Relaxed structures: Fd-3m HfMo2(110) on P-6m2 MoP(10-11)

2 cells of HfMo2(110) on 6 of MoP(10-11), with [1-12] along [11-2-3]; the film is strained by +5.0% and −2.7% in the plane and −0.9% along its normal. The learned potential PET-MAD placed the film on the substrate, for up to three pairs of terminations. DFT then relaxed up to 6 Å on each side of the interface, with the rest of the substrate held and the rest of the film rigid, and the same atoms of each slab alone.

The interface (20 Hf, 76 Mo and 36 P atoms), relaxed in r2SCAN+rVV10:
132
Lattice="-3.2292 8.4695 0 -9.6876 0 0 0 0 38.4" pbc="T T F"
P -9.69 1.174 7.024
P -6.461 1.174 7.024
P -3.232 1.174 7.024
P -11.305 5.409 7.024
P -8.075 5.409 7.024
P -4.846 5.409 7.024
Mo -9.69 3.618 7.534
Mo -6.46 3.618 7.534
Mo -3.231 3.618 7.534
Mo -11.304 7.853 7.534
Mo -8.075 7.853 7.534
Mo -4.846 7.853 7.534
P -8.076 2.971 9.164
P -4.847 2.971 9.164
P -1.618 2.971 9.164
P -9.691 7.205 9.164
P -6.461 7.205 9.164
P -3.232 7.205 9.164
Mo -9.69 1.138 9.525
Mo -6.46 1.138 9.525
Mo -3.231 1.138 9.525
Mo -11.304 5.373 9.525
Mo -8.075 5.373 9.525
Mo -4.846 5.373 9.525
P -8.076 0.536 11.257
P -4.847 0.536 11.257
P -1.617 0.536 11.257
P -9.69 4.771 11.257
P -6.461 4.771 11.257
P -3.232 4.771 11.257
Mo -8.074 2.959 11.615
Mo -4.845 2.959 11.615
Mo -1.616 2.959 11.615
Mo -9.689 7.194 11.615
Mo -6.46 7.194 11.615
Mo -3.23 7.194 11.615
P -3.227 2.373 13.34
P -4.839 6.615 13.345
P -9.68 2.381 13.359
P -6.467 2.395 13.375
P -11.293 6.625 13.393
P -8.082 6.625 13.389
Mo -8.061 0.572 13.713
Mo -4.875 0.565 13.71
Mo -1.604 0.568 13.685
Mo -9.671 4.803 13.707
Mo -6.471 4.811 13.708
Mo -3.217 4.801 13.682
P -4.831 4.205 15.38
P -1.614 4.228 15.415
P -6.469 8.416 15.37
P -12.904 8.452 15.44
P -8.067 4.219 15.501
P -9.695 8.451 15.536
Mo -9.672 2.418 15.785
Mo -6.421 2.409 15.828
Mo -3.234 2.369 15.765
Mo -4.821 6.628 15.762
Mo -8.092 6.631 15.852
Mo -11.318 6.667 15.86
P -1.607 1.811 17.523
P -8.037 1.787 17.569
P -6.425 5.934 17.557
P -4.743 1.73 17.713
Mo -4.745 4.189 17.732
P -3.322 6.078 17.744
Mo -0.065 0.018 17.837
Mo -1.769 4.236 17.795
P -9.754 5.962 17.776
Mo -6.319 8.354 17.752
Mo -8.04 4.189 17.975
Mo -9.654 8.467 18.013
Mo -8.464 6.515 19.794
Hf -11.587 6.913 19.848
Mo -2.067 2.186 19.856
Mo -10.069 4.354 19.922
Hf -5.354 6.041 19.897
Mo -3.932 0.318 19.994
Hf -8.607 1.697 20.037
Hf -5.553 2.771 20.005
Mo -2.905 4.322 21.04
Mo -1.29 0.125 21.081
Mo -7.747 4.383 21.147
Mo -6.216 0.095 21.163
Mo -3.698 6.447 22.39
Mo -8.565 0.066 22.472
Hf -3.725 1.742 22.504
Mo -6.975 2.237 22.496
Hf -10.213 2.728 22.506
Mo -5.341 4.391 22.451
Hf -10.137 5.924 22.487
Hf -6.95 7.011 22.482
Mo -6.138 0.125 23.825
Mo -1.291 0.094 23.786
Mo -7.749 4.351 23.82
Mo -2.896 4.355 23.77
Mo -3.708 0.114 25.114
Hf -8.549 1.704 25.113
Mo -2.096 2.231 25.113
Hf -5.328 2.758 25.115
Mo -10.167 4.348 25.114
Hf -5.32 5.938 25.113
Mo -8.554 6.466 25.113
Hf -11.786 6.992 25.115
Mo -6.131 0.114 26.432
Mo -1.286 0.114 26.434
Mo -7.744 4.349 26.434
Mo -2.902 4.349 26.432
Mo -8.552 0.115 27.72
Mo -6.937 2.232 27.724
Mo -5.323 4.349 27.72
Mo -3.708 6.467 27.724
Hf -3.695 1.697 27.753
Hf -10.178 2.77 27.758
Hf -10.154 5.932 27.753
Hf -6.949 7.005 27.758
Mo -6.155 0.143 29.061
Mo -1.258 0.088 29.059
Mo -7.716 4.323 29.059
Mo -2.926 4.377 29.061
Hf -8.552 1.702 30.315
Hf -5.315 2.771 30.312
Hf -5.323 5.936 30.315
Hf -11.773 7.006 30.312
Mo -3.705 0.114 30.403
Mo -2.091 2.228 30.394
Mo -10.164 4.349 30.403
Mo -8.55 6.463 30.394
Mo -6.151 0.146 31.464
Mo -1.248 0.08 31.47
Mo -7.706 4.315 31.47
Mo -2.921 4.381 31.464

The strained slab of Fd-3m HfMo2(110) alone (20 Hf and 40 Mo atoms), relaxed in r2SCAN+rVV10:
60
Lattice="-3.2292 8.4695 0 -9.6876 0 0 0 0 25.6" pbc="T T F"
Mo -1.956 2.214 7.037
Mo -8.414 6.449 7.037
Mo -3.574 0.046 7.094
Hf -8.515 1.674 7.118
Hf -5.144 2.677 7.128
Mo -10.032 4.28 7.094
Hf -5.285 5.908 7.118
Hf -11.602 6.912 7.128
Mo -6.006 0.04 8.238
Mo -1.216 0.09 8.23
Mo -7.674 4.324 8.23
Mo -2.776 4.274 8.238
Mo -6.838 2.176 9.55
Mo -3.609 6.41 9.55
Mo -8.457 0.061 9.568
Hf -3.58 1.657 9.588
Hf -10.086 2.706 9.593
Mo -5.228 4.296 9.568
Hf -10.039 5.891 9.588
Hf -6.857 6.941 9.593
Mo -6.034 0.072 10.929
Mo -1.175 0.052 10.927
Mo -7.633 4.287 10.927
Mo -2.805 4.307 10.929
Mo -3.602 0.064 12.222
Hf -8.443 1.654 12.222
Mo -1.99 2.181 12.222
Hf -5.222 2.708 12.224
Mo -10.061 4.298 12.222
Hf -5.214 5.889 12.222
Mo -8.448 6.416 12.222
Hf -11.68 6.943 12.224
Mo -6.025 0.064 13.541
Mo -1.18 0.064 13.543
Mo -7.638 4.299 13.543
Mo -2.796 4.299 13.541
Mo -8.446 0.065 14.828
Mo -6.831 2.182 14.833
Mo -5.217 4.3 14.828
Mo -3.602 6.417 14.833
Hf -3.589 1.647 14.862
Hf -10.072 2.72 14.867
Hf -10.048 5.882 14.862
Hf -6.843 6.955 14.867
Mo -1.152 0.038 16.168
Mo -6.05 0.093 16.17
Mo -7.61 4.273 16.168
Mo -2.82 4.328 16.17
Hf -8.446 1.652 17.424
Hf -5.209 2.721 17.421
Hf -5.217 5.886 17.424
Hf -11.667 6.956 17.421
Mo -3.599 0.064 17.512
Mo -1.985 2.178 17.503
Mo -10.058 4.299 17.512
Mo -8.444 6.413 17.503
Mo -1.142 0.03 18.579
Mo -6.044 0.096 18.573
Mo -7.6 4.265 18.579
Mo -2.815 4.331 18.573

The interface (20 Hf, 76 Mo and 36 P atoms), relaxed in r2SCAN+rVV10:
132
Lattice="-3.2292 8.4695 0 -9.6876 0 0 0 0 38.4" pbc="T T F"
P -9.69 1.174 7.249
P -6.461 1.174 7.249
P -3.232 1.174 7.249
P -11.305 5.409 7.249
P -8.075 5.409 7.249
P -4.846 5.409 7.249
Mo -9.69 3.618 7.759
Mo -6.46 3.618 7.759
Mo -3.231 3.618 7.759
Mo -11.304 7.853 7.759
Mo -8.075 7.853 7.759
Mo -4.846 7.853 7.759
P -8.076 2.971 9.389
P -4.847 2.971 9.389
P -1.618 2.971 9.389
P -9.691 7.205 9.389
P -6.461 7.205 9.389
P -3.232 7.205 9.389
Mo -9.69 1.138 9.75
Mo -6.46 1.138 9.75
Mo -3.231 1.138 9.75
Mo -11.304 5.373 9.75
Mo -8.075 5.373 9.75
Mo -4.846 5.373 9.75
P -8.076 0.536 11.481
P -4.847 0.536 11.481
P -1.617 0.536 11.481
P -9.69 4.771 11.481
P -6.461 4.771 11.481
P -3.232 4.771 11.481
Mo -8.074 2.959 11.839
Mo -4.845 2.959 11.839
Mo -1.616 2.959 11.839
Mo -9.689 7.194 11.839
Mo -6.46 7.194 11.839
Mo -3.23 7.194 11.839
P -8.068 6.608 13.535
P -9.694 2.38 13.596
P -6.456 2.367 13.58
P -3.224 2.389 13.61
P -11.309 6.625 13.603
P -4.843 6.638 13.616
Mo -8.1 0.571 13.94
Mo -4.835 0.558 13.91
Mo -1.597 0.581 13.948
Mo -9.703 4.793 13.909
Mo -6.441 4.795 13.905
Mo -3.24 4.808 13.939
P -8.076 4.145 15.561
P -9.692 8.434 15.617
P -4.852 4.227 15.678
P -1.618 4.195 15.651
P -6.45 8.469 15.655
P -3.225 8.398 15.76
Mo -6.463 2.388 16.031
Mo -11.286 6.608 16.028
Mo -8.054 6.632 15.954
Mo -9.691 2.349 16.065
Mo -3.24 2.423 16.096
Mo -4.872 6.637 16.075
P -9.531 5.922 17.661
P -6.7 5.991 17.824
P -1.606 1.641 17.909
Mo -8.04 4.077 17.918
Mo -3.365 0.001 18.036
P -7.956 1.638 17.979
P -5.016 1.795 17.999
Mo -11.217 4.21 18.019
Mo -9.605 8.378 18.009
Mo -5.033 4.226 18.055
Mo -12.864 8.371 18.178
P -3.25 5.915 18.321
Mo -9.589 2.633 19.425
Mo -3.305 2.629 19.4
Mo -10.785 6.575 19.518
Mo -5.283 6.716 19.496
Mo -6.436 2.557 20.336
Mo -8.032 0.543 20.617
Hf -4.814 0.003 20.652
Hf -7.974 5.162 20.679
Hf -1.579 0.881 20.806
Mo -4.744 4.578 20.805
Mo -3.181 6.817 20.959
Hf -1.602 4.186 21.058
Mo -3.971 2.54 22.044
Mo -8.821 2.563 22.012
Mo -10.428 6.832 22.096
Mo -5.602 6.779 22.121
Hf -6.408 0.981 23.298
Hf -6.417 4.13 23.333
Mo -8.013 6.796 23.322
Mo -3.196 0.454 23.374
Mo -1.54 2.532 23.446
Mo -9.608 4.669 23.403
Hf -12.837 8.421 23.41
Hf -3.197 5.2 23.47
Mo -8.823 2.562 24.708
Mo -3.981 2.562 24.706
Mo -10.439 6.796 24.706
Mo -5.594 6.797 24.708
Mo -8.018 0.444 26.026
Hf -1.563 0.971 26.028
Mo -6.402 2.561 26.027
Hf -11.243 4.152 26.026
Mo -4.789 4.679 26.026
Hf -8.021 5.205 26.028
Mo -3.173 6.796 26.027
Hf -8.014 8.386 26.026
Mo -3.962 2.544 27.315
Mo -8.841 2.576 27.319
Mo -10.421 6.778 27.315
Mo -5.612 6.81 27.319
Hf -6.45 0.972 28.624
Hf -6.354 4.152 28.622
Hf -3.221 5.206 28.624
Hf -12.812 8.386 28.622
Mo -3.172 0.441 28.675
Mo -1.557 2.56 28.672
Mo -9.631 4.675 28.675
Mo -8.016 6.795 28.672
Mo -8.835 2.504 30.049
Mo -3.955 2.61 30.036
Mo -5.606 6.739 30.049
Mo -10.414 6.845 30.036
Mo -6.399 2.571 31.006
Mo -3.17 6.805 31.006
Hf -1.51 0.918 31.096
Hf -1.604 4.207 31.093
Hf -7.968 5.153 31.096
Hf -8.062 8.442 31.093
Mo -8.022 0.436 31.225
Mo -4.792 4.671 31.225

The strained slab of Fd-3m HfMo2(110) alone (20 Hf and 40 Mo atoms), relaxed in r2SCAN+rVV10:
60
Lattice="-3.2292 8.4695 0 -9.6876 0 0 0 0 25.6" pbc="T T F"
Mo -3.967 2.412 7.006
Mo -8.871 2.599 7.006
Mo -10.425 6.648 7.006
Mo -5.643 6.833 7.006
Mo -6.42 2.506 8.043
Mo -3.191 6.74 8.044
Mo -8.035 0.388 8.052
Mo -4.806 4.622 8.052
Hf -1.576 0.924 8.188
Hf -1.577 4.087 8.188
Hf -8.034 5.159 8.188
Hf -8.036 8.321 8.188
Mo -8.843 2.509 9.416
Mo -3.998 2.502 9.415
Mo -10.456 6.737 9.416
Mo -5.614 6.743 9.416
Hf -6.433 0.923 10.721
Hf -6.409 4.088 10.721
Hf -3.203 5.158 10.721
Hf -3.18 8.322 10.721
Mo -3.191 0.388 10.768
Mo -1.577 2.505 10.773
Mo -9.649 4.623 10.768
Mo -8.035 6.74 10.773
Mo -8.842 2.505 12.059
Mo -3.999 2.505 12.057
Mo -10.458 6.74 12.057
Mo -5.612 6.74 12.059
Mo -8.037 0.388 13.377
Hf -1.581 0.914 13.379
Mo -6.42 2.505 13.378
Hf -1.574 4.095 13.377
Mo -4.808 4.623 13.377
Hf -8.04 5.149 13.379
Mo -3.191 6.74 13.378
Hf -8.032 8.33 13.377
Mo -8.859 2.519 14.669
Mo -3.981 2.487 14.666
Mo -10.439 6.722 14.666
Mo -5.63 6.754 14.669
Mo -3.191 0.384 16.026
Hf -6.469 0.915 15.975
Mo -1.576 2.504 16.023
Hf -6.372 4.095 15.972
Mo -9.649 4.619 16.026
Hf -3.24 5.15 15.975
Mo -8.034 6.739 16.023
Hf -12.831 8.33 15.972
Mo -8.854 2.448 17.4
Mo -3.974 2.554 17.387
Mo -5.625 6.683 17.4
Mo -10.432 6.788 17.387
Hf -1.528 0.862 18.447
Mo -6.417 2.514 18.357
Hf -1.623 4.151 18.444
Hf -7.987 5.097 18.447
Mo -3.188 6.749 18.357
Hf -8.081 8.385 18.444
Mo -8.04 0.38 18.576
Mo -4.811 4.614 18.576

The interface (20 Hf, 76 Mo and 36 P atoms), relaxed in r2SCAN+rVV10:
132
Lattice="-3.2292 8.4695 0 -9.6876 0 0 0 0 38.4" pbc="T T F"
P -9.69 1.174 6.88
P -6.461 1.174 6.88
P -3.232 1.174 6.88
P -11.305 5.409 6.88
P -8.075 5.409 6.88
P -4.846 5.409 6.88
Mo -9.69 3.618 7.39
Mo -6.46 3.618 7.39
Mo -3.231 3.618 7.39
Mo -11.304 7.853 7.39
Mo -8.075 7.853 7.39
Mo -4.846 7.853 7.39
P -8.076 2.971 9.02
P -4.847 2.971 9.02
P -1.618 2.971 9.02
P -9.691 7.205 9.02
P -6.461 7.205 9.02
P -3.232 7.205 9.02
Mo -9.69 1.138 9.381
Mo -6.46 1.138 9.381
Mo -3.231 1.138 9.381
Mo -11.304 5.373 9.381
Mo -8.075 5.373 9.381
Mo -4.846 5.373 9.381
P -8.076 0.536 11.112
P -4.847 0.536 11.112
P -1.617 0.536 11.112
P -9.69 4.771 11.112
P -6.461 4.771 11.112
P -3.232 4.771 11.112
Mo -8.074 2.959 11.47
Mo -4.845 2.959 11.47
Mo -1.616 2.959 11.47
Mo -9.689 7.194 11.47
Mo -6.46 7.194 11.47
Mo -3.23 7.194 11.47
P -9.688 2.36 13.2
P -6.447 2.4 13.232
P -3.238 2.387 13.235
P -11.299 6.622 13.21
P -4.842 6.62 13.225
P -8.079 6.625 13.253
Mo -1.643 0.565 13.544
Mo -9.705 4.792 13.527
Mo -8.033 0.569 13.555
Mo -4.849 0.577 13.578
Mo -6.447 4.812 13.559
Mo -3.237 4.805 13.56
P -8.087 4.222 15.212
P -3.226 8.393 15.185
P -4.851 4.213 15.325
P -1.614 4.193 15.268
P -6.456 8.384 15.317
P -9.667 8.454 15.364
Mo -9.716 2.374 15.629
Mo -6.471 2.412 15.705
Mo -3.236 2.373 15.686
Mo -11.247 6.636 15.658
Mo -8.095 6.643 15.725
Mo -4.815 6.615 15.662
P -3.038 5.898 17.407
P -8.216 1.741 17.481
P -4.824 1.76 17.541
Mo -8.351 4.203 17.529
Mo -12.855 8.397 17.527
P -1.629 1.698 17.56
Mo -11.216 4.099 17.668
Mo -4.698 4.225 17.692
Mo -6.492 8.393 17.697
Mo -6.537 0.009 17.785
P -9.761 6.08 17.831
P -6.618 5.873 18.015
Mo -6.749 2.876 18.903
Mo -4.519 6.929 18.953
Mo -9.806 3.128 19.877
Mo -1.784 1.066 20.003
Mo -8.28 5.191 20.039
Hf -11.542 5.808 20.039
Hf -8.361 0.507 20.12
Hf -4.842 1.437 20.174
Mo -6.831 7.274 20.232
Hf -5.133 4.7 20.423
Mo -2.554 3.112 21.296
Mo -9.123 7.361 21.343
Mo -7.478 3.107 21.426
Mo -4.298 7.379 21.458
Hf -3.408 0.504 22.73
Mo -6.669 0.991 22.699
Hf -9.917 1.541 22.678
Hf -9.932 4.717 22.654
Mo -3.417 5.236 22.724
Mo -11.505 7.347 22.668
Mo -5.042 3.092 22.763
Hf -6.732 5.786 22.78
Mo -2.619 3.132 24.008
Mo -9.112 7.361 24.034
Mo -7.497 3.108 24.056
Mo -4.24 7.359 24.059
Hf -8.29 0.488 25.356
Mo -1.834 1.015 25.354
Hf -5.068 1.542 25.354
Mo -9.909 3.132 25.355
Hf -5.06 4.723 25.356
Mo -8.292 5.249 25.354
Hf -11.526 5.777 25.354
Mo -6.68 7.367 25.355
Mo -7.465 3.114 26.652
Mo -2.65 3.142 26.656
Mo -4.236 7.349 26.652
Mo -9.108 7.377 26.656
Hf -3.433 0.497 28.001
Mo -6.657 0.976 27.987
Hf -9.955 1.551 27.962
Mo -5.042 3.135 27.983
Hf -9.891 4.732 28.001
Mo -3.427 5.211 27.987
Hf -6.726 5.786 27.962
Mo -11.501 7.37 27.983
Mo -7.467 3.145 29.228
Mo -4.238 7.38 29.228
Mo -2.662 3.119 29.423
Mo -9.121 7.354 29.423
Hf -8.391 0.572 30.513
Hf -5.136 1.571 30.526
Mo -9.954 3.141 30.513
Hf -5.162 4.806 30.513
Hf -11.594 5.806 30.526
Mo -6.725 7.376 30.513
Mo -1.887 1.121 30.615
Mo -8.345 5.355 30.615
Mo -7.51 3.212 31.601
Mo -4.281 7.447 31.601

The strained slab of Fd-3m HfMo2(110) alone (20 Hf and 40 Mo atoms), relaxed in r2SCAN+rVV10:
60
Lattice="-3.2292 8.4695 0 -9.6876 0 0 0 0 25.6" pbc="T T F"
Mo -7.434 3.019 6.484
Mo -4.204 7.254 6.484
Mo -1.805 0.946 7.505
Mo -8.264 5.181 7.505
Mo -9.866 2.993 7.582
Mo -6.637 7.227 7.582
Hf -8.35 0.403 7.659
Hf -5.084 1.429 7.651
Hf -5.121 4.638 7.659
Hf -11.543 5.663 7.651
Mo -2.54 2.959 8.757
Mo -8.998 7.194 8.757
Mo -7.448 3.008 8.919
Mo -4.219 7.243 8.919
Hf -3.403 0.383 10.137
Hf -9.861 4.618 10.137
Mo -6.628 0.862 10.175
Hf -9.896 1.434 10.176
Mo -5.025 3 10.17
Mo -3.399 5.097 10.175
Hf -6.667 5.669 10.176
Mo -11.484 7.235 10.17
Mo -7.459 3.022 11.515
Mo -2.611 3.018 11.477
Mo -9.07 7.253 11.477
Mo -4.23 7.257 11.515
Hf -8.253 0.373 12.804
Mo -1.797 0.899 12.802
Hf -5.031 1.427 12.802
Mo -9.872 3.017 12.803
Hf -5.024 4.608 12.804
Mo -8.255 5.134 12.802
Hf -11.49 5.662 12.802
Mo -6.643 7.252 12.803
Mo -7.428 2.999 14.1
Mo -2.613 3.027 14.104
Mo -4.199 7.234 14.1
Mo -9.071 7.262 14.104
Hf -3.396 0.382 15.449
Mo -6.62 0.861 15.435
Hf -9.918 1.436 15.41
Mo -5.005 3.02 15.431
Hf -9.854 4.617 15.449
Mo -3.39 5.096 15.435
Hf -6.689 5.671 15.41
Mo -11.464 7.255 15.431
Mo -7.43 3.03 16.677
Mo -4.201 7.265 16.677
Mo -2.625 3.004 16.871
Mo -9.084 7.239 16.871
Hf -8.354 0.457 17.961
Hf -5.099 1.456 17.974
Mo -9.917 3.026 17.961
Hf -5.125 4.691 17.961
Hf -11.557 5.691 17.974
Mo -6.688 7.261 17.961
Mo -1.85 1.006 18.063
Mo -8.308 5.24 18.063
Mo -7.473 3.097 19.049
Mo -4.244 7.332 19.049
